Relaxed structures: Pd2AuSi4

One point defect at a time was put into Pd2AuSi4: Pd-on-Si antisite (6-fold site); Pd vacancy; Si-on-Au antisite. The perfect cell has 28 atoms. Its lattice was held, and the atoms relaxed.

A neutral Pd-on-Si antisite (6-fold site) in Pd2AuSi4 (R-3m), 28-atom cell, relaxed in r2SCAN:
{"group": "R3m", "cell": {"a": 7.764, "c": 26.316}, "sites": [["Au", "3a", 0, 0, 0.9967], ["Au", "9b", 0.1715, 0.3431, 0.3347], ["Pd", "3a", 0, 0, 0.0934], ["Pd", "3a", 0, 0, 0.5845], ["Pd", "3a", 0, 0, 0.8971], ["Pd", "9b", 0.0011, 0.5006, 0.1054], ["Pd", "9b", 0.0611, 0.5305, 0.8988], ["Si", "3a", 0, 0, 0.1793], ["Si", "3a", 0, 0, 0.3907], ["Si", "3a", 0, 0, 0.8074], ["Si", "9b", 0.0022, 0.5011, 0.8053], ["Si", "9b", 0.0083, 0.5042, 0.386], ["Si", "9b", 0.0189, 0.5094, 0.2004], ["Si", "9b", 0.1675, 0.335, 0.953]]}

A neutral Pd-on-Si antisite (6-fold site) in Pd2AuSi4 (R-3m), 28-atom cell, relaxed in PBEsol:
{"group": "R3m", "cell": {"a": 7.747, "c": 26.102}, "sites": [["Au", "3a", 0, 0, 0.0034], ["Au", "9b", 0.0135, 0.5068, 0.999], ["Pd", "3a", 0, 0, 0.1034], ["Pd", "3a", 0, 0, 0.4125], ["Pd", "3a", 0, 0, 0.9064], ["Pd", "9b", 0.1683, 0.3367, 0.2283], ["Pd", "9b", 0.1964, 0.3929, 0.4344], ["Si", "3a", 0, 0, 0.1939], ["Si", "3a", 0, 0, 0.6127], ["Si", "3a", 0, 0, 0.8199], ["Si", "9b", 0.0001, 0.5001, 0.3807], ["Si", "9b", 0.1678, 0.3355, 0.5287], ["Si", "9b", 0.1706, 0.3412, 0.9467], ["Si", "9b", 0.1769, 0.3538, 0.1315]]}

A neutral Pd vacancy in Pd2AuSi4 (R-3m), 28-atom cell, relaxed in r2SCAN:
{"group": "R3m", "cell": {"a": 7.764, "c": 26.316}, "sites": [["Au", "3a", 0, 0, 0.9898], ["Au", "9b", 0.0116, 0.5058, 0.0002], ["Pd", "3a", 0, 0, 0.0967], ["Pd", "9b", 0.1669, 0.3339, 0.2305], ["Pd", "9b", 0.1739, 0.3478, 0.4359], ["Si", "3a", 0, 0, 0.1897], ["Si", "3a", 0, 0, 0.3893], ["Si", "3a", 0, 0, 0.6147], ["Si", "3a", 0, 0, 0.8323], ["Si", "9b", 0.1668, 0.3336, 0.9459], ["Si", "9b", 0.1677, 0.3355, 0.1376], ["Si", "9b", 0.1685, 0.3371, 0.718], ["Si", "9b", 0.1686, 0.3372, 0.5285]]}

A neutral Pd vacancy in Pd2AuSi4 (R-3m), 28-atom cell, relaxed in PBEsol:
{"group": "R3m", "cell": {"a": 7.747, "c": 26.102}, "sites": [["Au", "3a", 0, 0, 0.01], ["Au", "9b", 0.1737, 0.3474, 0.333], ["Pd", "3a", 0, 0, 0.9029], ["Pd", "9b", 0.0012, 0.5006, 0.103], ["Pd", "9b", 0.0174, 0.5087, 0.8969], ["Si", "3a", 0, 0, 0.1718], ["Si", "3a", 0, 0, 0.3848], ["Si", "3a", 0, 0, 0.6094], ["Si", "3a", 0, 0, 0.8087], ["Si", "9b", 0.0031, 0.5015, 0.1969], ["Si", "9b", 0.0037, 0.5019, 0.6156], ["Si", "9b", 0.0099, 0.5049, 0.8024], ["Si", "9b", 0.1682, 0.3364, 0.7224]]}

A neutral Si-on-Au antisite in Pd2AuSi4 (R-3m), 28-atom cell, relaxed in r2SCAN:
{"group": "R-3m", "cell": {"a": 7.764, "c": 26.316}, "sites": [["Au", "9e", 0, 0.5, 0], ["Pd", "6c", 0, 0, 0.0944], ["Pd", "18h", 0.0046, 0.5023, 0.8967], ["Si", "3a", 0, 0, 0], ["Si", "6c", 0, 0, 0.1892], ["Si", "6c", 0, 0, 0.3933], ["Si", "18h", 0.0028, 0.5014, 0.3819], ["Si", "18h", 0.0041, 0.502, 0.8047]]}

A neutral Si-on-Au antisite in Pd2AuSi4 (R-3m), 28-atom cell, relaxed in PBEsol:
{"group": "R-3m", "cell": {"a": 7.747, "c": 26.102}, "sites": [["Au", "9e", 0, 0.5, 0], ["Pd", "6c", 0, 0, 0.0946], ["Pd", "18h", 0.0051, 0.5026, 0.8967], ["Si", "3a", 0, 0, 0], ["Si", "6c", 0, 0, 0.1905], ["Si", "6c", 0, 0, 0.3919], ["Si", "18h", 0.0037, 0.5019, 0.8036], ["Si", "18h", 0.0045, 0.5022, 0.3832]]}
